Relaxed structures: F-43m ScPdSb(110) on P63/mmc MoTe2(0001)

4 cells of ScPdSb(110) on 10 of MoTe2(0001), with [001] along [1-100]; the film is strained by −0.9% and −2.9% in the plane and +1.8% along its normal. The learned potential PET-MAD placed the film on the substrate, for up to three pairs of terminations. DFT then relaxed up to 6 Å on each side of the interface, with the rest of the substrate held and the rest of the film rigid, and the same atoms of each slab alone.

The interface (40 Mo, 40 Pd, 40 Sb, 40 Sc and 80 Te atoms), relaxed in r2SCAN+rVV10:
240
Lattice="0 6.1415 0 -17.7291 0 0 0 0 61.44" pbc="T T F"
Te -15.961 1.024 6.566
Te -12.415 1.024 6.566
Te -8.87 1.024 6.566
Te -5.324 1.024 6.566
Te -1.778 1.024 6.566
Te -14.188 4.094 6.566
Te -10.642 4.094 6.566
Te -7.097 4.094 6.566
Te -3.551 4.094 6.566
Te -0.005 4.094 6.566
Mo -14.19 2.048 8.356
Mo -10.644 2.048 8.356
Mo -7.099 2.048 8.356
Mo -3.553 2.048 8.356
Mo -0.007 2.048 8.356
Mo -15.963 5.119 8.356
Mo -12.417 5.119 8.356
Mo -8.871 5.119 8.356
Mo -5.326 5.119 8.356
Mo -1.78 5.119 8.356
Te -15.962 1.024 10.15
Te -12.416 1.024 10.15
Te -8.87 1.024 10.15
Te -5.325 1.024 10.15
Te -1.779 1.024 10.15
Te -14.189 4.094 10.15
Te -10.643 4.094 10.15
Te -7.098 4.094 10.15
Te -3.552 4.094 10.15
Te -0.006 4.094 10.15
Te -14.183 2.047 13.628
Te -10.637 2.047 13.628
Te -7.092 2.047 13.628
Te -3.546 2.047 13.628
Te 0 2.047 13.628
Te -15.956 5.118 13.628
Te -12.41 5.118 13.628
Te -8.865 5.118 13.628
Te -5.319 5.118 13.628
Te -1.773 5.118 13.628
Mo -15.956 1.024 15.423
Mo -12.41 1.024 15.423
Mo -8.865 1.024 15.423
Mo -5.319 1.024 15.423
Mo -1.773 1.024 15.423
Mo -14.183 4.094 15.423
Mo -10.637 4.094 15.423
Mo -7.092 4.094 15.423
Mo -3.546 4.094 15.423
Mo 0 4.094 15.423
Te -14.183 2.047 17.218
Te -10.637 2.047 17.218
Te -7.092 2.047 17.218
Te -3.546 2.047 17.218
Te 0 2.047 17.218
Te -15.956 5.118 17.218
Te -12.41 5.118 17.218
Te -8.865 5.118 17.218
Te -5.319 5.118 17.218
Te -1.773 5.118 17.218
Te -15.956 1.024 20.747
Te -12.41 1.024 20.747
Te -8.865 1.024 20.747
Te -5.319 1.024 20.747
Te -1.773 1.024 20.747
Te -14.183 4.094 20.747
Te -10.637 4.094 20.747
Te -7.092 4.094 20.747
Te -3.546 4.094 20.747
Te 0 4.094 20.747
Mo -14.183 2.047 22.543
Mo -10.637 2.047 22.543
Mo -7.092 2.047 22.543
Mo -3.546 2.047 22.543
Mo 0 2.047 22.543
Mo -15.956 5.118 22.543
Mo -12.41 5.118 22.543
Mo -8.865 5.118 22.543
Mo -5.319 5.118 22.543
Mo -1.773 5.118 22.543
Te -15.956 1.024 24.338
Te -12.41 1.024 24.338
Te -8.865 1.024 24.338
Te -5.319 1.024 24.338
Te -1.773 1.024 24.338
Te -14.183 4.094 24.338
Te -10.637 4.094 24.338
Te -7.092 4.094 24.338
Te -3.546 4.094 24.338
Te 0 4.094 24.338
Te -14.191 2.062 27.805
Te -10.635 2.087 27.753
Te -7.07 2.067 27.789
Te -12.417 5.128 27.819
Te -8.85 5.134 27.819
Te -5.297 5.078 27.843
Te -17.726 2.043 27.88
Te -3.536 2.047 27.875
Te -1.768 5.03 27.886
Te -15.964 5.063 27.853
Mo -1.771 0.924 29.615
Mo -15.911 0.963 29.599
Mo -5.357 0.981 29.596
Mo -12.381 1.08 29.566
Mo -8.875 1.099 29.56
Mo -14.168 4.087 29.646
Mo -10.636 4.091 29.599
Mo -7.083 4.087 29.63
Mo -17.703 4.095 29.733
Mo -3.57 4.098 29.724
Te -8.884 5.195 31.34
Te -17.714 1.925 31.4
Te -3.55 1.935 31.401
Te -14.169 2.003 31.409
Te -7.094 2.021 31.41
Te -10.631 2.064 31.417
Te -12.363 5.192 31.368
Te -15.861 5.143 31.483
Te -1.779 5.121 31.502
Te -5.411 5.154 31.477
Sc -12.966 0.64 34.141
Sc -8.48 0.632 34.126
Sc -17.392 0.699 34.201
Sc -4.037 0.696 34.193
Pd -15.192 5.225 34.168
Pd -6.243 5.226 34.173
Pd -1.849 5.231 34.184
Sb -12.948 3.614 34.337
Sb -8.495 3.614 34.311
Pd -10.725 5.208 34.295
Sb -17.385 3.625 34.447
Sb -4.048 3.625 34.436
Sb -15.154 0.516 36.462
Sb -6.287 0.524 36.456
Sb -1.855 0.506 36.485
Sb -10.72 0.561 36.476
Pd -12.946 2.029 36.549
Pd -8.495 2.035 36.533
Sc -15.154 3.626 36.477
Sc -10.72 3.645 36.462
Sc -6.287 3.633 36.464
Sc -1.855 3.61 36.514
Pd -17.369 2.004 36.613
Pd -4.071 2.007 36.605
Sc -17.367 0.501 38.796
Sc -12.936 0.516 38.769
Sc -8.504 0.519 38.762
Sc -4.076 0.503 38.792
Sb -17.364 3.571 38.803
Sb -12.934 3.572 38.783
Sb -8.506 3.571 38.778
Sb -4.08 3.571 38.8
Pd -15.148 5.132 38.765
Pd -10.72 5.14 38.758
Pd -6.294 5.134 38.76
Pd -1.857 5.126 38.779
Sb -15.153 0.5 41.046
Sb -10.721 0.5 41.046
Sb -6.288 0.5 41.046
Sb -1.856 0.5 41.046
Pd -17.37 2.055 41.046
Pd -12.937 2.055 41.046
Pd -8.505 2.055 41.046
Pd -4.073 2.055 41.046
Sc -15.153 3.596 41.047
Sc -10.721 3.596 41.047
Sc -6.289 3.596 41.047
Sc -1.857 3.596 41.047
Sc -17.37 0.525 43.324
Sc -12.937 0.525 43.324
Sc -8.505 0.525 43.324
Sc -4.073 0.525 43.324
Sb -17.369 3.57 43.324
Sb -12.937 3.57 43.324
Sb -8.505 3.57 43.324
Sb -4.072 3.57 43.324
Pd -15.153 5.126 43.324
Pd -10.721 5.126 43.324
Pd -6.289 5.126 43.324
Pd -1.857 5.126 43.324
Sb -15.153 0.5 45.602
Sb -10.721 0.5 45.602
Sb -6.288 0.5 45.602
Sb -1.856 0.5 45.602
Pd -17.37 2.055 45.602
Pd -12.937 2.055 45.602
Pd -8.505 2.055 45.602
Pd -4.073 2.055 45.602
Sc -15.153 3.596 45.602
Sc -10.721 3.596 45.602
Sc -6.289 3.596 45.602
Sc -1.857 3.596 45.602
Sc -17.37 0.525 47.88
Sc -12.937 0.525 47.88
Sc -8.505 0.525 47.88
Sc -4.073 0.525 47.88
Sb -17.369 3.57 47.879
Sb -12.937 3.57 47.879
Sb -8.505 3.57 47.879
Sb -4.072 3.57 47.879
Pd -15.153 5.126 47.879
Pd -10.721 5.126 47.879
Pd -6.289 5.126 47.879
Pd -1.857 5.126 47.879
Sb -15.153 0.5 50.157
Sb -10.721 0.5 50.157
Sb -6.288 0.5 50.157
Sb -1.856 0.5 50.157
Pd -17.37 2.055 50.157
Pd -12.937 2.055 50.157
Pd -8.505 2.055 50.157
Pd -4.073 2.055 50.157
Sc -15.153 3.596 50.157
Sc -10.721 3.596 50.157
Sc -6.289 3.596 50.157
Sc -1.857 3.596 50.157
Sb -17.368 3.576 52.435
Sb -12.936 3.576 52.435
Sb -8.504 3.576 52.435
Sb -4.071 3.576 52.435
Pd -15.153 5.123 52.399
Pd -10.721 5.123 52.399
Pd -6.289 5.123 52.399
Pd -1.857 5.123 52.399
Sc -17.367 0.515 52.456
Sc -12.935 0.515 52.456
Sc -8.502 0.515 52.456
Sc -4.07 0.515 52.456
Pd -17.365 1.953 54.602
Pd -12.933 1.953 54.602
Pd -8.501 1.953 54.602
Pd -4.068 1.953 54.602
Sc -15.149 3.529 54.58
Sc -10.717 3.529 54.58
Sc -6.284 3.529 54.58
Sc -1.852 3.529 54.58
Sb -15.146 0.382 54.875
Sb -10.714 0.382 54.875
Sb -6.282 0.382 54.875
Sb -1.849 0.382 54.875

The strained slab of F-43m ScPdSb(110) alone (40 Pd, 40 Sb and 40 Sc atoms), relaxed in r2SCAN+rVV10:
120
Lattice="0 6.1415 0 -17.7291 0 0 0 0 34.56" pbc="T T F"
Sb -17.372 3.425 6.878
Sb -12.939 3.425 6.878
Sb -8.507 3.425 6.878
Sb -4.075 3.425 6.879
Sc -17.371 0.437 7.162
Sc -12.938 0.436 7.162
Sc -8.506 0.437 7.162
Sc -4.074 0.437 7.162
Pd -15.155 5.042 7.18
Pd -10.723 5.042 7.18
Pd -6.29 5.042 7.18
Pd -1.858 5.042 7.18
Sb -15.155 0.505 9.316
Sb -10.722 0.505 9.316
Sb -6.29 0.505 9.316
Sb -1.858 0.505 9.316
Pd -17.371 2.021 9.345
Pd -12.938 2.02 9.345
Pd -8.506 2.02 9.345
Pd -4.074 2.02 9.345
Sc -15.155 3.583 9.283
Sc -10.722 3.583 9.283
Sc -6.29 3.583 9.283
Sc -1.858 3.583 9.283
Sc -17.372 0.513 11.592
Sc -12.94 0.512 11.592
Sc -8.507 0.512 11.592
Sc -4.075 0.512 11.592
Sb -17.372 3.567 11.585
Sb -12.94 3.567 11.585
Sb -8.507 3.567 11.585
Sb -4.075 3.567 11.585
Pd -15.156 5.122 11.584
Pd -10.723 5.122 11.584
Pd -6.291 5.122 11.584
Pd -1.859 5.122 11.584
Sb -15.156 0.497 13.854
Sb -10.724 0.497 13.854
Sb -6.291 0.497 13.854
Sb -1.859 0.497 13.854
Pd -17.372 2.052 13.854
Pd -12.94 2.052 13.854
Pd -8.508 2.052 13.854
Pd -4.076 2.052 13.854
Sc -15.156 3.592 13.855
Sc -10.724 3.592 13.855
Sc -6.292 3.592 13.855
Sc -1.86 3.592 13.855
Sc -17.372 0.522 16.132
Sc -12.94 0.522 16.132
Sc -8.508 0.522 16.132
Sc -4.076 0.522 16.132
Sb -17.372 3.567 16.132
Sb -12.94 3.567 16.132
Sb -8.508 3.567 16.132
Sb -4.075 3.567 16.132
Pd -15.156 5.123 16.132
Pd -10.724 5.123 16.132
Pd -6.292 5.123 16.132
Pd -1.86 5.123 16.132
Sb -15.156 0.497 18.41
Sb -10.724 0.497 18.41
Sb -6.291 0.497 18.41
Sb -1.859 0.497 18.41
Pd -17.372 2.052 18.41
Pd -12.94 2.052 18.41
Pd -8.508 2.052 18.41
Pd -4.076 2.052 18.41
Sc -15.156 3.592 18.41
Sc -10.724 3.592 18.41
Sc -6.292 3.592 18.41
Sc -1.86 3.592 18.41
Sc -17.372 0.522 20.688
Sc -12.94 0.522 20.688
Sc -8.508 0.522 20.688
Sc -4.076 0.522 20.688
Sb -17.372 3.567 20.688
Sb -12.94 3.567 20.688
Sb -8.508 3.567 20.688
Sb -4.075 3.567 20.688
Pd -15.156 5.123 20.687
Pd -10.724 5.123 20.687
Pd -6.292 5.123 20.687
Pd -1.86 5.123 20.687
Sb -15.156 0.497 22.965
Sb -10.724 0.497 22.965
Sb -6.291 0.497 22.965
Sb -1.859 0.497 22.965
Pd -17.372 2.052 22.965
Pd -12.94 2.052 22.965
Pd -8.508 2.052 22.965
Pd -4.076 2.052 22.965
Sc -15.156 3.592 22.965
Sc -10.724 3.592 22.965
Sc -6.292 3.592 22.965
Sc -1.86 3.592 22.965
Sb -17.371 3.573 25.243
Sb -12.939 3.573 25.243
Sb -8.506 3.573 25.243
Sb -4.074 3.573 25.243
Pd -15.156 5.12 25.207
Pd -10.724 5.12 25.207
Pd -6.292 5.12 25.207
Pd -1.86 5.12 25.207
Sc -17.37 0.512 25.264
Sc -12.938 0.512 25.264
Sc -8.505 0.512 25.264
Sc -4.073 0.512 25.264
Pd -17.368 1.95 27.41
Pd -12.936 1.95 27.41
Pd -8.503 1.95 27.41
Pd -4.071 1.95 27.41
Sc -15.152 3.526 27.389
Sc -10.72 3.526 27.389
Sc -6.287 3.526 27.389
Sc -1.855 3.526 27.389
Sb -15.149 0.379 27.683
Sb -10.717 0.379 27.683
Sb -6.284 0.379 27.683
Sb -1.852 0.379 27.683
